Relaxed structures from a DFT study of a Si dangling bond (backed by three O) near the interface of SiO2 on Si(110)

They can include metastable forms and reference structures, such as a clean host or a free molecule. Learned potentials proposed many of the starting structures, and made any amorphous part.

A periodic cell (H11O146Si304, charge +1), relaxed in HSE06:
461
Lattice="10.8886 11.5491 0 -10.8886 11.5491 0 -0.1241 0.8352 31.0585" pbc="T T T"
Si 1.499 4.1 0.544
Si -2.938 6.088 0.644
Si -9.399 11.859 0.647
Si 1.508 11.864 0.638
Si 7.934 13.71 0.639
Si -2.956 13.786 0.631
Si 1.545 15.65 0.564
Si 2.818 6.062 0.73
Si 1.418 7.918 0.662
Si 2.726 9.871 0.748
Si -2.92 17.669 0.681
Si -8.118 9.899 0.764
Si -2.824 9.942 0.79
Si -4.233 11.812 0.784
Si 6.638 11.76 0.835
Si 2.918 13.745 0.792
Si -8.008 13.761 0.784
Si 2.921 17.573 0.762
Si 1.551 19.446 0.773
Si -4.201 8.047 0.872
Si 8.074 9.917 0.86
Si -4.221 15.733 0.887
Si 6.678 15.681 0.868
Si 6.687 8.05 0.974
Si 0.015 4.127 2.444
Si -1.376 13.774 2.438
Si 0.021 0.313 2.529
Si -1.386 2.205 2.453
Si -1.381 6.05 2.455
Si -0.032 7.979 2.535
Si 0.007 11.86 2.502
Si 0.047 15.675 2.451
Si -1.339 17.606 2.466
Si -1.365 9.932 2.62
Si 0.014 19.528 2.569
Si 4.045 6.047 2.731
Si -6.854 9.907 2.735
Si 3.994 9.889 2.728
Si -5.503 11.821 2.743
Si -1.328 21.473 2.654
Si -5.489 8.001 2.798
Si 5.361 11.792 2.775
Si -6.833 13.754 2.789
Si 4.07 13.751 2.808
Si 5.437 15.649 2.819
Si -5.511 15.686 2.803
Si 4.127 17.571 2.753
Si 5.359 7.989 2.853
Si 1.282 4.128 4.478
Si -2.696 6.048 4.468
Si 1.283 7.978 4.519
Si -9.582 11.839 4.53
Si 1.29 11.841 4.514
Si 8.197 13.741 4.471
Si -2.696 13.761 4.452
Si 1.302 15.682 4.488
Si -2.694 17.599 4.464
Si 1.32 19.523 4.545
Si 2.631 6.053 4.579
Si -4.047 7.98 4.616
Si 6.837 7.974 4.641
Si -8.235 9.912 4.601
Si -2.705 9.914 4.564
Si 2.627 9.905 4.6
Si 8.187 9.905 4.578
Si -4.059 11.837 4.575
Si 6.824 11.822 4.591
Si -8.245 13.764 4.624
Si 2.644 13.756 4.628
Si -4.051 15.681 4.601
Si 6.86 15.666 4.629
Si 2.67 17.596 4.575
Si -1.381 2.193 6.433
Si -0.039 4.126 6.43
Si -1.386 6.054 6.432
Si -1.384 13.756 6.42
Si -0.03 15.68 6.432
Si -1.381 17.604 6.431
Si -0.025 0.276 6.471
Si 4.053 6.05 6.466
Si -5.457 7.976 6.501
Si -0.036 7.977 6.467
Si 5.422 7.974 6.516
Si -6.821 9.906 6.486
Si -1.379 9.907 6.494
Si 4.054 9.903 6.482
Si -5.459 11.836 6.474
Si -0.033 11.833 6.461
Si 5.424 11.827 6.487
Si -6.825 13.761 6.495
Si 4.062 13.755 6.501
Si -5.456 15.683 6.49
Si 5.437 15.674 6.502
Si 4.068 17.597 6.474
Si -0.022 19.522 6.477
Si -1.372 21.448 6.504
Si -2.751 13.754 8.349
Si 1.339 4.126 8.353
Si 2.702 6.05 8.387
Si -2.754 6.053 8.359
Si -4.113 7.977 8.425
Si 1.346 7.976 8.382
Si 6.773 7.976 8.434
Si -8.176 9.9 8.412
Si -2.756 9.902 8.4
Si 2.705 9.901 8.411
Si 8.134 9.898 8.407
Si -9.536 11.825 8.385
Si -4.111 11.83 8.399
Si 1.347 11.828 8.379
Si 6.775 11.823 8.408
Si 8.135 13.747 8.357
Si -8.184 13.755 8.406
Si 2.704 13.753 8.411
Si -4.108 15.679 8.406
Si 1.343 15.677 8.359
Si 6.781 15.674 8.418
Si -2.752 17.605 8.359
Si 2.71 17.598 8.392
Si 1.353 19.523 8.393
Si -1.384 2.196 10.273
Si -0.03 4.127 10.272
Si -1.384 6.056 10.274
Si 4.059 6.051 10.309
Si -0.018 7.976 10.308
Si -6.826 9.898 10.344
Si -1.379 9.898 10.306
Si 4.057 9.898 10.344
Si -10.91 11.821 10.301
Si -5.471 11.825 10.32
Si -0.023 11.823 10.299
Si 5.415 11.821 10.328
Si -1.382 13.749 10.268
Si 4.058 13.749 10.331
Si -6.83 13.75 10.324
Si -5.472 15.676 10.32
Si -0.027 15.678 10.277
Si 5.418 15.674 10.331
Si -1.383 17.606 10.276
Si 4.064 17.601 10.316
Si -0.015 19.525 10.315
Si -1.377 21.445 10.312
Si -5.466 7.976 10.351
Si 5.417 7.975 10.356
Si 1.328 4.129 12.197
Si -2.743 6.055 12.198
Si 2.692 6.052 12.217
Si 1.334 7.977 12.247
Si -2.731 9.898 12.229
Si 8.156 9.895 12.234
Si -9.558 11.813 12.231
Si -4.099 11.812 12.228
Si 1.331 11.814 12.233
Si 6.787 11.809 12.235
Si -8.212 13.745 12.225
Si -2.748 13.744 12.189
Si 2.678 13.746 12.231
Si 8.137 13.741 12.191
Si -4.099 15.675 12.224
Si 1.331 15.681 12.204
Si 6.789 15.675 12.235
Si -2.743 17.604 12.201
Si 2.697 17.602 12.224
Si -4.1 7.984 12.272
Si 6.787 7.983 12.274
Si -8.189 9.899 12.268
Si 2.696 9.898 12.27
Si 1.337 19.526 12.252
Si -1.372 2.186 14.087
Si -0.034 4.119 14.113
Si -1.389 6.059 14.113
Si 4.081 6.066 14.113
Si -5.468 11.819 14.143
Si -6.821 13.726 14.112
Si -1.366 13.739 14.086
Si 4.07 13.73 14.12
Si -5.483 15.659 14.127
Si -0.027 15.671 14.123
Si 5.408 15.661 14.142
Si -1.387 17.608 14.117
Si 4.084 17.617 14.122
Si -5.47 7.994 14.201
Si -0.025 7.976 14.179
Si 5.414 7.991 14.2
Si -6.849 9.901 14.217
Si -1.39 9.892 14.162
Si 4.036 9.901 14.221
Si -0.023 11.815 14.16
Si 5.417 11.818 14.15
Si -0.021 19.524 14.184
Si -1.392 21.437 14.168
Si -0.027 23.361 14.154
Si 1.455 4.097 15.934
Si -2.818 6.05 15.976
Si 2.7 6.063 15.995
Si -2.809 9.903 16.044
Si 8.072 9.901 16.047
Si -8.125 13.703 16.047
Si -2.677 13.744 16.015
Si 8.204 13.744 16.015
Si -4.101 15.636 16.019
Si 6.786 15.64 16.04
Si 1.461 15.65 15.951
Si -2.817 17.596 15.98
Si 2.713 17.613 16.012
Si 1.292 7.965 16.143
Si -9.572 11.839 16.091
Si -4.104 11.849 16.055
Si 1.326 11.847 16.1
Si 6.778 11.848 16.063
Si 2.774 13.71 16.06
Si 1.299 19.513 16.146
Si -4.182 7.987 16.182
Si 6.703 7.983 16.179
Si -8.222 9.897 16.165
Si 2.661 9.896 16.17
Si 0.172 4.184 17.834
Si -1.389 5.928 17.793
Si -1.389 17.471 17.802
Si -1.257 2.323 17.908
Si 4.021 5.978 17.917
Si -1.469 9.96 17.948
Si -1.249 13.873 17.914
Si 0.183 15.735 17.857
Si 4.036 17.531 17.94
Si -0.214 7.953 17.994
Si -5.428 11.793 18.005
Si -0.043 11.816 18.037
Si 5.451 11.786 18.013
Si -6.772 13.722 17.983
Si 4.126 13.728 18.002
Si -5.448 15.652 17.95
Si 5.459 15.654 17.991
Si -0.222 19.504 17.987
Si -1.489 21.504 17.957
Si -0.06 23.363 18.023
Si -5.612 7.941 18.139
Si 5.259 7.936 18.125
Si -6.907 9.976 18.154
Si 3.968 9.976 18.164
O -2.291 5.496 19.112
O -2.298 14.297 19.118
O 8.591 14.295 19.118
O -2.293 17.04 19.124
H -7.67 13.746 19.174
H 3.22 13.744 19.187
O 1 4.325 19.268
O 3.089 5.936 19.269
O -2.347 10.101 19.342
O -4.458 11.708 19.336
O -4.534 15.673 19.327
O 1.011 15.879 19.293
O 3.093 17.495 19.284
O 8.518 10.077 19.354
O -10.043 11.605 19.384
O 0.849 11.603 19.409
O 6.404 11.674 19.357
O 6.374 15.674 19.37
O -7.782 10.276 19.536
O 6.05 7.648 19.563
O -4.818 7.673 19.576
O 3.114 10.283 19.56
Si -2.932 4.125 19.69
Si -2.96 15.669 19.669
Si 1.913 5.317 20.169
Si 1.919 16.883 20.19
Si 0.283 7.895 20.276
Si -9.147 10.651 20.336
Si -3.45 10.844 20.251
Si 7.408 10.805 20.268
Si 0.276 19.454 20.263
Si 1.744 10.647 20.363
O 1.025 20.812 20.744
O 1.054 6.546 20.765
O 1.042 9.248 20.755
O 1.046 18.112 20.766
H -1.037 7.9 20.931
H -1.046 19.456 20.914
Si 6.11 8.122 21.092
Si -4.783 8.181 21.101
O 6.643 9.648 21.109
O -4.219 9.694 21.087
O -2.602 4.1 21.247
O -2.709 15.64 21.241
O -2.783 11.863 21.318
O 2.545 4.495 21.396
O 8.053 11.807 21.356
O 2.548 16.099 21.442
O -8.996 11.43 21.737
O 4.67 8.118 21.842
O -6.256 8.227 21.786
O 1.887 11.416 21.778
O -3.864 18.666 22.005
O -3.917 7.192 22.066
O -7.782 13.608 22.266
O 2.998 13.657 22.277
O 4.97 15.418 22.349
O -5.911 15.481 22.344
Si -7.511 15.19 22.449
Si 3.362 15.215 22.488
Si -2.161 4.569 22.704
Si -2.183 16.061 22.676
O -1.728 6.132 22.792
Si -3.176 12.33 22.814
O -4.256 13.519 22.812
O -1.665 17.603 22.756
Si 7.744 12.321 22.853
Si -8.793 12.524 22.905
Si 2.072 12.522 22.941
O 6.6 13.446 22.886
O -0.935 15.161 23.125
Si -2.72 18.754 23.149
O -0.896 3.72 23.211
O -2.362 20.339 23.242
Si -2.812 7.239 23.264
O 0.752 1.708 23.433
Si -6.431 8.328 23.391
Si 4.543 8.296 23.443
O -2.466 8.825 23.439
Si -4.801 14.914 23.39
Si 6.093 14.886 23.401
O 9.102 12.819 23.525
O 0.703 13.165 23.533
O -3.507 4.296 23.58
O -3.879 11.113 23.569
O -1.856 12.749 23.633
O -3.504 15.87 23.621
O 7.198 11.099 23.747
O -7.645 9.3 23.767
O 3.404 9.356 23.798
H 0.442 21.234 23.935
Si -0.642 2.309 23.955
O 2.922 3.969 23.975
O 5.98 8.811 24.028
Si -0.698 13.809 23.979
O 2.954 15.557 24.025
O 4.09 18.409 23.983
O 4.127 6.883 24.119
O -5.052 8.873 24.051
Si 7.403 9.581 24.137
Si -3.647 9.667 24.2
O -8.172 11.781 24.203
O 2.803 11.83 24.214
H 0.592 9.65 24.258
O -3.127 6.809 24.813
Si -8.45 10.285 24.764
Si 2.656 10.346 24.833
O -5.574 14.76 24.815
O 5.35 14.798 24.843
O -2.993 18.418 24.759
O 0.858 21.476 24.763
O 1.106 9.927 25.016
Si -7.054 15.237 25.288
Si 3.898 15.325 25.329
Si 3.403 6.555 25.532
O 1.797 6.743 25.478
O -0.835 14.241 25.549
Si 3.562 18.217 25.502
O -0.769 2.558 25.558
O 1.942 18.403 25.575
O 8.004 9.5 25.654
O -3.247 9.895 25.745
O -0.717 7.184 25.947
Si -2.08 18.156 26.048
O -1.879 4.876 26.127
O 3.883 5.107 26.057
Si -2.167 6.467 26.076
O 3.991 16.766 26.065
O -0.638 18.852 26.091
O -7.719 14.123 26.231
O -7.96 10.106 26.296
O 3.356 10.22 26.299
H -4.194 12.206 26.305
O 3.25 14.227 26.3
O -1.872 16.6 26.301
O -6.629 7.822 26.372
O 3.893 7.601 26.632
Si -1.449 3.444 26.734
Si 0.722 7.034 26.657
Si 0.849 18.613 26.733
Si -4.076 10.83 26.789
Si -1.451 15.084 26.776
O 5.738 9.288 26.851
Si 7.29 9.157 27.028
O -5.518 10.176 26.972
Si 4.157 9.093 27.122
Si -6.816 9.263 27.076
O -3.039 19.003 27.34
O -2.867 7.023 27.415
O 8.13 14.32 27.422
O -2.797 14.449 27.416
O 1.078 8.322 27.571
O -9.565 12.839 27.644
O 1.361 12.884 27.587
O 0.791 5.82 27.707
Si -8.288 13.824 27.703
Si 2.647 13.844 27.733
O 0.834 17.346 27.706
O 1.263 19.848 27.67
O -0.434 3.602 27.985
O -0.418 15.174 28.011
O 7.671 10.136 28.225
O -3.36 10.813 28.233
O 2.149 3.663 28.406
O 9.865 11.795 28.39
O -1.005 12.003 28.378
O -1.135 9.396 28.482
O 2.177 15.206 28.48
O -3.503 16.675 28.514
Si 0.768 4.489 28.587
O -7.023 8.904 28.644
O 3.733 13.048 28.631
O -7.138 13.11 28.594
Si 0.802 16.037 28.626
O -0.951 20.745 28.623
O -3.515 4.931 28.733
O 3.926 9.077 28.716
Si -3.484 15.059 28.75
Si -3.518 6.528 28.797
Si 0.439 9.166 28.783
Si -10.355 12.05 28.803
Si 0.565 12.108 28.755
Si 7.454 14.884 28.786
Si -3.582 18.218 28.833
O -5.028 7.1 28.897
O 5.818 7.23 28.921
O 1.168 10.61 28.863
Si -1.912 10.754 28.89
O 5.932 14.375 28.869
O -5.013 14.593 28.866
Si 0.637 20.652 28.906
Si -1.827 22.056 28.96
O 1.237 22.147 28.976
Si -6.144 7.99 29.659
Si 4.699 8.095 29.747
Si 4.805 13.597 29.705
Si -6.101 13.711 29.674
O -2.628 6.981 30.088
O 8.304 14.449 30.107
O -2.629 14.691 30.077
O -2.648 18.615 30.078
O 0.571 4.843 30.152
O 0.585 8.494 30.245
O -10.285 12.806 30.231
O 0.699 12.843 30.192
O 0.59 16.427 30.178
O 0.775 19.96 30.341
O 3.698 7.07 30.468
O 8.833 10.709 30.524
O -2.014 10.817 30.495
O -5.324 12.555 30.488
O 3.745 18.561 30.472
O 5.537 12.429 30.552
O -5.375 8.991 30.661
H -7.302 10.741 30.679
H 3.541 10.728 30.664
O -6.929 14.633 30.704
O 4.008 14.564 30.724
O 5.51 9.023 30.765
H -5.255 16.632 30.769
H 5.573 16.566 30.815

A periodic cell (H11O146Si304, net moment 1 μB), relaxed in HSE06:
461
Lattice="10.8886 11.5491 0 -10.8886 11.5491 0 -0.1241 0.8352 31.0585" pbc="T T T"
Si 1.528 4.095 0.545
Si 1.528 15.643 0.546
Si -9.377 11.863 0.64
Si 1.511 11.863 0.641
Si 2.87 6.048 0.69
Si -2.929 6.084 0.654
Si 1.442 7.899 0.691
Si -8.157 9.867 0.735
Si 2.73 9.867 0.735
Si -2.958 13.715 0.652
Si 7.93 13.714 0.651
Si -2.928 17.635 0.654
Si 2.869 17.596 0.692
Si 1.443 19.449 0.692
Si -2.827 9.931 0.818
Si 8.063 9.933 0.821
Si 2.912 13.749 0.789
Si -7.976 13.75 0.789
Si -4.203 8.036 0.872
Si 6.688 8.037 0.873
Si -4.261 11.768 0.854
Si 6.627 11.767 0.855
Si -4.212 15.687 0.871
Si 6.676 15.685 0.87
Si 0.031 4.119 2.443
Si 0.031 15.668 2.443
Si 0.014 0.299 2.509
Si -1.38 2.202 2.451
Si -1.367 6.041 2.461
Si 0.014 11.847 2.509
Si -1.38 13.751 2.452
Si -1.367 17.591 2.461
Si -0.005 7.959 2.563
Si -1.345 9.909 2.626
Si -0.004 19.508 2.564
Si -1.344 21.458 2.629
Si 4.074 6.041 2.709
Si -6.89 9.883 2.717
Si 3.998 9.883 2.717
Si 4.073 17.589 2.71
Si -5.505 7.993 2.79
Si 5.384 7.994 2.79
Si -5.541 11.8 2.784
Si 5.347 11.8 2.784
Si -6.829 13.758 2.806
Si 4.06 13.758 2.807
Si -5.484 15.672 2.801
Si 5.404 15.671 2.801
Si 1.289 4.128 4.479
Si -2.697 6.043 4.466
Si 1.3 7.964 4.54
Si -9.592 11.831 4.517
Si 1.296 11.831 4.516
Si -2.701 13.746 4.461
Si 8.188 13.746 4.461
Si 1.289 15.677 4.48
Si -2.697 17.592 4.466
Si 1.3 19.513 4.54
Si 2.655 6.044 4.564
Si -4.056 7.97 4.608
Si 6.833 7.97 4.608
Si -8.252 9.897 4.596
Si -2.704 9.9 4.562
Si 2.636 9.896 4.596
Si 8.185 9.9 4.563
Si -4.065 11.82 4.588
Si 6.824 11.82 4.588
Si -8.252 13.756 4.627
Si 2.636 13.756 4.627
Si -4.048 15.672 4.611
Si 6.841 15.672 4.611
Si 2.655 17.593 4.565
Si -1.386 2.196 6.424
Si -0.037 4.126 6.428
Si -1.389 6.05 6.432
Si -1.386 13.745 6.424
Si -0.038 15.675 6.428
Si -1.389 17.599 6.432
Si -0.032 0.274 6.46
Si 4.06 6.043 6.462
Si -5.462 7.97 6.496
Si -0.032 7.968 6.476
Si 5.427 7.97 6.496
Si -6.829 9.898 6.478
Si -1.379 9.896 6.493
Si 4.059 9.898 6.478
Si -5.462 11.826 6.484
Si -0.032 11.823 6.46
Si 5.426 11.826 6.484
Si -6.828 13.753 6.496
Si 4.06 13.752 6.496
Si -5.455 15.673 6.495
Si 5.433 15.672 6.495
Si 4.061 17.592 6.463
Si -0.032 19.517 6.477
Si -1.379 21.446 6.494
Si 1.34 4.124 8.353
Si 2.707 6.046 8.385
Si -2.756 6.05 8.358
Si -4.116 7.973 8.422
Si 1.349 7.971 8.389
Si 6.772 7.973 8.422
Si -8.18 9.897 8.407
Si -2.756 9.896 8.4
Si 2.708 9.896 8.407
Si 8.133 9.896 8.4
Si -9.541 11.822 8.377
Si -4.113 11.823 8.404
Si 1.347 11.822 8.377
Si 6.776 11.823 8.404
Si -8.186 13.75 8.406
Si -2.752 13.747 8.353
Si 2.703 13.75 8.407
Si 8.136 13.747 8.353
Si -4.11 15.672 8.412
Si 1.34 15.673 8.353
Si 6.779 15.672 8.412
Si -2.756 17.6 8.358
Si 2.707 17.595 8.386
Si 1.349 19.52 8.389
Si -1.383 2.196 10.27
Si -0.027 4.127 10.273
Si 4.061 6.049 10.311
Si -1.384 6.054 10.273
Si -5.468 7.974 10.348
Si -0.016 7.973 10.312
Si 5.42 7.974 10.349
Si -6.829 9.896 10.339
Si -1.378 9.894 10.306
Si 4.06 9.896 10.339
Si -10.911 11.819 10.297
Si -5.472 11.821 10.322
Si -0.022 11.819 10.297
Si 5.417 11.821 10.323
Si -6.832 13.747 10.326
Si -1.383 13.745 10.27
Si 4.057 13.747 10.326
Si -5.471 15.672 10.327
Si -0.027 15.676 10.273
Si 5.417 15.672 10.327
Si -1.384 17.603 10.273
Si 4.061 17.598 10.311
Si -0.016 19.522 10.312
Si -1.378 21.443 10.306
Si 1.331 4.131 12.199
Si -2.742 6.054 12.197
Si 2.698 6.052 12.223
Si 1.337 7.975 12.25
Si -2.729 9.894 12.23
Si 8.159 9.894 12.23
Si -9.558 11.812 12.229
Si -4.098 11.809 12.228
Si 1.331 11.812 12.229
Si 6.79 11.809 12.228
Si -8.211 13.745 12.227
Si -2.747 13.743 12.191
Si 2.678 13.745 12.227
Si 8.142 13.743 12.191
Si -4.099 15.674 12.232
Si 1.331 15.68 12.199
Si 6.79 15.674 12.232
Si -2.742 17.603 12.197
Si 2.698 17.601 12.223
Si 1.337 19.524 12.25
Si -4.101 7.982 12.27
Si 6.788 7.982 12.271
Si -8.19 9.897 12.265
Si 2.699 9.897 12.265
Si -1.365 2.19 14.087
Si -0.027 4.123 14.117
Si -1.387 6.059 14.112
Si 4.084 6.068 14.125
Si -5.469 11.819 14.139
Si 5.42 11.819 14.14
Si -6.818 13.73 14.114
Si -1.365 13.739 14.087
Si 4.071 13.73 14.114
Si -5.479 15.661 14.14
Si -0.026 15.672 14.118
Si 5.41 15.661 14.14
Si -1.387 17.608 14.112
Si 4.084 17.617 14.125
Si -5.47 7.993 14.202
Si -0.019 7.974 14.183
Si 5.419 7.993 14.202
Si -6.849 9.901 14.214
Si -1.388 9.888 14.164
Si 4.04 9.901 14.214
Si -0.022 11.813 14.155
Si -0.019 19.523 14.183
Si -1.389 21.437 14.164
Si -0.023 23.362 14.155
Si 1.463 4.104 15.943
Si 1.463 15.654 15.943
Si -2.816 6.052 15.973
Si 2.717 6.066 16.02
Si -2.813 9.902 16.043
Si 8.076 9.902 16.044
Si -4.102 11.851 16.045
Si 6.787 11.851 16.046
Si -2.677 13.747 16.014
Si 8.211 13.747 16.014
Si -4.099 15.64 16.037
Si 6.789 15.64 16.037
Si -2.816 17.601 15.973
Si 2.717 17.615 16.021
Si 1.299 7.965 16.148
Si -9.561 11.846 16.09
Si 1.328 11.846 16.09
Si -8.116 13.712 16.052
Si 2.774 13.712 16.053
Si 1.298 19.514 16.148
Si -4.186 7.984 16.186
Si 6.703 7.984 16.187
Si -8.221 9.896 16.162
Si 2.668 9.896 16.162
Si 0.176 4.193 17.842
Si -1.387 5.935 17.79
Si 0.177 15.742 17.843
Si -1.387 17.484 17.79
Si -1.25 2.33 17.911
Si -1.473 9.966 17.945
Si -1.249 13.879 17.91
Si -1.474 21.515 17.946
Si 4.035 5.973 17.956
Si -0.216 7.962 17.993
Si -5.43 11.791 17.986
Si -0.046 11.822 18.021
Si 5.459 11.791 17.988
Si -6.761 13.727 17.99
Si 4.127 13.727 17.991
Si -5.425 15.652 17.989
Si 5.464 15.652 17.99
Si 4.035 17.523 17.956
Si -0.216 19.511 17.993
Si -0.046 23.371 18.022
Si -6.904 9.975 18.148
Si 3.985 9.976 18.148
Si -5.613 7.936 18.154
Si 5.275 7.935 18.154
O -2.296 5.506 19.103
O -2.287 14.307 19.12
O 8.602 14.307 19.121
O -2.297 17.055 19.103
H -7.663 13.737 19.179
H 3.225 13.738 19.179
O 0.996 4.337 19.279
O 3.107 5.91 19.309
O -2.349 10.104 19.339
O 8.539 10.104 19.341
O -4.466 11.696 19.317
O 6.422 11.695 19.319
O 0.997 15.887 19.28
O 3.107 17.46 19.308
O -10.031 11.614 19.382
O 0.857 11.613 19.382
O -4.51 15.67 19.367
O 6.379 15.671 19.368
O -7.763 10.3 19.53
O 3.126 10.3 19.53
O -4.816 7.67 19.588
O 6.072 7.67 19.589
Si -2.927 4.134 19.691
Si -2.928 15.683 19.69
Si 1.904 5.321 20.197
Si -3.459 10.846 20.244
Si 7.43 10.845 20.246
Si 1.904 16.872 20.198
Si 0.286 7.921 20.276
Si -9.127 10.668 20.339
Si 1.761 10.667 20.339
Si 0.286 19.471 20.276
O 1.061 9.269 20.727
O 1.061 20.819 20.727
O 1.048 6.568 20.761
O 1.048 18.118 20.761
H -1.032 7.937 20.935
H -1.032 19.488 20.935
Si -4.781 8.182 21.115
Si 6.107 8.181 21.116
O -4.22 9.696 21.086
O 6.668 9.695 21.088
O -2.595 4.127 21.246
O -2.596 15.675 21.245
O -2.813 11.889 21.293
O 8.075 11.886 21.298
O 2.482 4.505 21.452
O 2.483 16.058 21.453
O -8.956 11.462 21.724
O 1.932 11.461 21.724
O -6.258 8.224 21.791
O 4.631 8.225 21.792
O -3.909 7.205 22.087
O -3.91 18.752 22.087
O -5.957 15.508 22.346
O 4.933 15.506 22.347
O -7.823 13.645 22.361
O 3.062 13.647 22.356
Si -7.551 15.228 22.515
Si 3.338 15.228 22.515
Si -2.172 4.594 22.71
Si -2.172 16.142 22.709
O -1.711 6.152 22.792
Si -3.199 12.372 22.787
Si 7.692 12.372 22.791
O -4.289 13.553 22.79
O 6.599 13.55 22.791
O -1.71 17.7 22.79
Si -8.829 12.522 22.935
Si 2.058 12.523 22.932
O -0.943 3.708 23.238
O -0.945 15.255 23.237
Si -2.792 7.262 23.278
Si -2.791 18.81 23.276
O 0.688 1.681 23.422
Si -6.44 8.338 23.395
Si 4.45 8.34 23.397
O -2.472 8.853 23.445
O 0.685 13.227 23.421
Si -4.819 14.956 23.371
Si 6.069 14.954 23.372
O -2.471 20.401 23.44
O -3.54 4.376 23.568
O -3.88 11.149 23.557
O 7.015 11.151 23.57
O -1.872 12.813 23.567
O 9.02 12.815 23.565
O -3.54 15.927 23.568
O -7.671 9.291 23.764
O 3.22 9.295 23.767
Si -0.694 2.284 23.967
O 2.929 4.048 24.046
O 4.103 6.872 24.003
O -5.061 8.907 24.037
O 5.83 8.908 24.038
Si -0.697 13.831 23.966
O 2.928 15.592 24.047
O 4.103 18.419 24.002
Si -3.658 9.703 24.191
Si 7.235 9.7 24.193
O -8.221 11.775 24.239
O 2.669 11.78 24.237
H 0.396 9.188 24.624
O 0.799 10.055 24.626
H 0.392 20.732 24.621
O 0.795 21.599 24.624
O -3.051 6.838 24.841
Si -8.499 10.264 24.756
Si 2.393 10.27 24.757
O -5.554 14.823 24.817
O 5.335 14.82 24.818
O -3.049 18.389 24.839
Si -7 15.347 25.335
Si 3.889 15.343 25.335
Si 3.6 6.699 25.535
Si 3.601 18.245 25.534
O -0.778 2.533 25.573
O 1.998 6.956 25.647
O -0.78 14.082 25.572
O 1.999 18.506 25.647
O -3.283 9.927 25.744
O 7.62 9.907 25.75
O -0.601 7.146 25.937
O -0.598 18.697 25.937
O -1.825 4.877 26.138
O 3.996 5.232 26.084
Si -2.081 6.47 26.087
O -1.822 16.428 26.137
O 3.995 16.777 26.084
Si -2.079 18.021 26.086
O -8.006 10.024 26.285
O 2.888 10.036 26.286
H -4.205 12.256 26.274
O -7.632 14.233 26.302
O 3.256 14.23 26.302
O -6.524 7.836 26.371
O 4.361 7.842 26.371
Si 0.807 7.031 26.734
Si -1.423 14.987 26.75
Si 0.809 18.581 26.733
Si -1.425 3.435 26.75
Si -4.104 10.887 26.775
Si 6.799 10.891 26.77
O -5.562 10.263 26.965
O 5.336 10.265 26.964
Si -6.805 9.271 27.064
Si 4.086 9.277 27.064
O -2.762 7.031 27.437
O 8.138 14.345 27.436
O -2.749 14.352 27.438
O -2.761 18.582 27.436
O -9.498 12.845 27.602
O 1.388 12.845 27.604
O 0.891 5.758 27.694
O 1.015 8.3 27.695
Si -8.228 13.827 27.733
Si 2.66 13.825 27.734
O 0.893 17.308 27.693
O 1.015 19.85 27.695
O -0.398 3.586 27.994
O -0.395 15.137 27.993
O -3.385 10.871 28.22
O 7.501 10.87 28.23
O -1.005 12.018 28.378
O 9.886 12.02 28.378
O 2.186 3.624 28.499
O -1.189 9.421 28.528
O 2.188 15.173 28.499
O -1.188 20.973 28.53
Si 0.806 4.455 28.615
O -7.018 8.894 28.626
O 3.875 8.902 28.626
O -7.126 13.044 28.624
O 3.76 13.04 28.626
Si 0.809 16.005 28.615
O -3.507 4.951 28.729
O -3.508 16.504 28.731
Si -3.476 6.547 28.796
Si -10.327 12.111 28.774
Si 0.559 12.11 28.775
Si -3.427 14.91 28.799
Si 7.459 14.904 28.797
Si -3.475 18.101 28.796
O -4.985 7.131 28.877
Si 0.372 9.174 28.871
O 1.129 10.603 28.94
Si -1.947 10.802 28.898
Si 8.945 10.805 28.902
O -4.947 14.395 28.887
O 5.939 14.392 28.886
O -4.984 18.686 28.876
Si 0.373 20.724 28.872
O 1.13 22.153 28.94
Si -6.13 7.989 29.639
Si 4.76 7.994 29.639
Si -6.079 13.611 29.712
Si 4.809 13.608 29.712
O -2.604 6.981 30.104
O -2.58 14.476 30.122
O 8.306 14.472 30.121
O -2.604 18.535 30.104
O 0.573 4.849 30.165
O -10.194 12.864 30.202
O 0.692 12.862 30.203
O 0.575 16.399 30.165
O 0.495 8.503 30.332
O 0.496 20.053 30.333
O 3.754 7.007 30.438
O 3.755 18.551 30.441
O -2.061 10.882 30.5
O 8.834 10.887 30.505
O -5.364 12.448 30.573
O 5.525 12.446 30.575
O -5.374 8.983 30.659
O 5.516 8.986 30.66
H -7.338 10.704 30.654
H 3.549 10.704 30.654
O -6.889 14.58 30.72
O 3.999 14.578 30.72
H -5.299 16.576 30.801
H 5.589 16.574 30.802
